Relaxed surfaces of Ti3Ge (I-4)

Miller indices refer to the conventional cell with roughly a = 10.3 Å, c = 5.1 Å. A slab's termination, or an adsorbate's site, needn't be the most stable one. Unless it was free, the lattice is the bulk crystal's, which may come from another functional.

A (110) slab (8 Ge and 24 Ti atoms, net moment 3.4 μB), relaxed in r2SCAN:
32
Lattice="5.143 0 0 2.5715 7.2164 0 0 0 27.7118" pbc="T T F"
Ti 5.182 2.351 7.701
Ti 3.809 6.989 7.67
Ge 2.624 1.902 7.758
Ti 2.516 4.484 8.016
Ge 5.087 4.868 8.274
Ti 6.544 7.094 8.953
Ti 3.895 2.954 9.999
Ti 1.082 1.366 10.076
Ti 3.741 5.876 10.414
Ti 6.472 4.34 10.456
Ti 4.037 0.178 11.658
Ge 2.447 2.393 12.075
Ti 5.046 2.778 12.615
Ge 5.286 5.374 12.625
Ti 2.688 4.862 13.025
Ti 1.261 0.245 13.131
Ti 6.404 6.971 14.58
Ti 2.688 2.355 14.687
Ge 5.286 1.843 15.086
Ti 5.046 4.439 15.096
Ge 2.447 4.823 15.637
Ti 4.037 7.038 16.054
Ti 3.741 1.341 17.298
Ti 1.329 2.877 17.256
Ti 6.225 5.85 17.636
Ti 3.895 4.262 17.713
Ti 1.401 0.123 18.758
Ge 5.087 2.349 19.437
Ti 2.516 2.732 19.696
Ti 3.809 0.227 20.042
Ti 5.182 4.865 20.011
Ge 2.624 5.315 19.954

A (100) slab (8 Ge and 24 Ti atoms, net moment 1.3 μB), relaxed in r2SCAN:
32
Lattice="5.143 0 0 0 10.2055 0 0 0 24.3322" pbc="T T F"
Ge 2.432 7.242 7.32
Ti 5.031 6.839 7.501
Ti 4.181 0.906 8.16
Ti 1.279 9.383 8.317
Ti 2.634 4.891 8.572
Ti 1.313 2.289 8.981
Ge 0.07 4.667 8.993
Ti 3.852 8.34 9.261
Ti 1.273 6.969 9.914
Ge 2.717 0.42 10.142
Ti 3.795 2.915 10.294
Ti 0.131 0.322 10.675
Ti 3.644 5.919 11.038
Ti 1.385 4.009 11.275
Ge 4.978 8.071 11.764
Ti 2.429 8.694 11.852
Ti 2.429 1.512 12.48
Ge 4.978 2.135 12.569
Ti 1.385 6.196 13.058
Ti 3.644 4.287 13.294
Ti 0.131 9.884 13.657
Ti 3.795 7.29 14.038
Ge 2.717 9.786 14.19
Ti 1.273 3.236 14.418
Ti 3.852 1.865 15.071
Ge 0.07 5.539 15.34
Ti 1.313 7.917 15.351
Ti 2.634 5.314 15.76
Ti 1.279 0.822 16.015
Ti 4.181 9.3 16.172
Ti 5.031 3.366 16.831
Ge 2.432 2.964 17.012

A (101) slab (12 Ge and 36 Ti atoms, net moment 3.6 μB), relaxed in r2SCAN with the first 18 atoms held:
48
Lattice="7.6609 0 0 0.8632 7.6121 0 0 0 28.3" pbc="T T F"
Ti 4.161 4.1 11.765
Ti 5.872 6.711 11.943
Ge 1.331 0.683 12.462
Ti 0.803 6.09 12.708
Ti 1.392 3.225 13.095
Ti 6.579 1.555 13.19
Ti 3.744 1.361 13.353
Ti 3.648 6.231 13.581
Ti 6.265 4.454 13.801
Ge 3.659 3.773 14.374
Ti 6.59 7.026 14.787
Ti 0.846 0.372 15.026
Ge 7.708 2.89 15.328
Ti 1.446 5.16 15.274
Ge 3.38 0.17 15.668
Ti 5.267 2.182 15.787
Ti 2.434 2.558 16.357
Ti 4.146 5.17 16.536
Ti 6.746 0.775 7.632
Ge 3.229 2.24 7.778
Ti 1.622 0.251 8.374
Ti 0.73 2.995 8.562
Ti 3.066 4.753 8.571
Ti 5.497 2.925 8.881
Ti 4.529 0.242 8.957
Ti 7.939 6.068 9.333
Ge 5.364 5.376 9.714
Ti 7.44 0.935 10.242
Ti 2.592 1.908 10.427
Ge 1.758 4.417 10.744
Ti 3.162 6.683 10.651
Ge 5.101 1.711 11.107
Ti 6.969 3.815 11.198
Ge 8.115 6.791 17.013
Ti 6.739 4.548 17.313
Ti 4.835 0.033 17.823
Ti 7.369 1.731 17.768
Ti 2.862 7.422 17.951
Ti 1.917 4.697 18.236
Ti 4.62 2.896 18.331
Ge 2.06 2.247 19.056
Ti 4.737 5.516 19.2
Ti 7.652 6.531 19.513
Ti 7.364 3.615 19.811
Ge 5.923 1.38 20.038
Ti 3.514 0.4 20.311
Ge 2.455 6.162 20.375
Ti 0.703 0.939 20.71

A (310) slab (16 Ge and 48 Ti atoms, net moment 0.8 μB), relaxed in r2SCAN with the first 24 atoms held:
64
Lattice="5.143 0 0 2.5715 16.1364 0 0 0 27.2533" pbc="T T F"
Ti 2.476 2.926 11.422
Ti 3.674 7.608 11.526
Ti 6.394 14.418 11.554
Ge 5.022 3.51 11.712
Ti 5.239 0.874 11.994
Ge 2.693 12.325 12.013
Ge 2.693 0.584 12.578
Ti 5.239 12.035 12.597
Ge 5.022 9.399 12.88
Ti 3.823 14.627 13.038
Ti 3.674 5.301 13.065
Ti 2.476 9.983 13.17
Ti 1.469 7.224 13.449
Ti 1.32 3.969 13.805
Ti 3.892 2.485 14.014
Ti 6.612 15.367 14.37
Ti 2.476 12.608 14.649
Ti 1.102 1.153 14.753
Ti 3.823 7.963 14.781
Ge 5.022 13.191 14.939
Ge 5.264 5.871 15.241
Ti 5.239 10.556 15.221
Ti 2.667 5.58 15.824
Ge 2.693 10.266 15.805
Ti 3.749 0.445 7.475
Ti 3.839 15.017 7.666
Ti 3.847 12.106 8.092
Ti 5.068 9.472 8.349
Ge 2.45 9.934 8.325
Ti 6.241 14.052 8.447
Ti 1.362 4.792 8.568
Ge 2.893 2.688 8.684
Ti 2.636 7.402 8.909
Ge 5.206 7.019 9.205
Ti 5.407 2.326 9.395
Ge 7.65 15.851 9.697
Ti 2.511 0.283 9.907
Ti 3.791 4.953 9.888
Ti 6.329 11.762 9.871
Ti 4.018 13.623 10.182
Ti 3.877 10.465 10.521
Ti 6.438 8.941 10.756
Ti 1.422 5.693 11.14
Ge 2.456 2.953 16.1
Ti 6.401 8.153 16.316
Ti 3.664 14.99 16.303
Ti 5.053 3.537 16.428
Ti 3.993 0.752 16.678
Ti 6.424 13.695 17.05
Ti 3.866 12.143 17.286
Ti 4.031 8.942 17.563
Ti 1.205 1.526 17.948
Ti 5.169 6.115 17.902
Ti 6.327 10.814 17.964
Ge 2.622 6.723 18.215
Ti 2.737 4.137 18.418
Ge 5.189 15.588 18.63
Ti 2.618 15.221 18.916
Ge 5.367 3.795 19.101
Ti 6.246 8.537 19.23
Ti 3.91 1.679 19.261
Ge 2.42 12.699 19.468
Ti 5.04 13.122 19.452
Ti 3.752 10.513 19.583
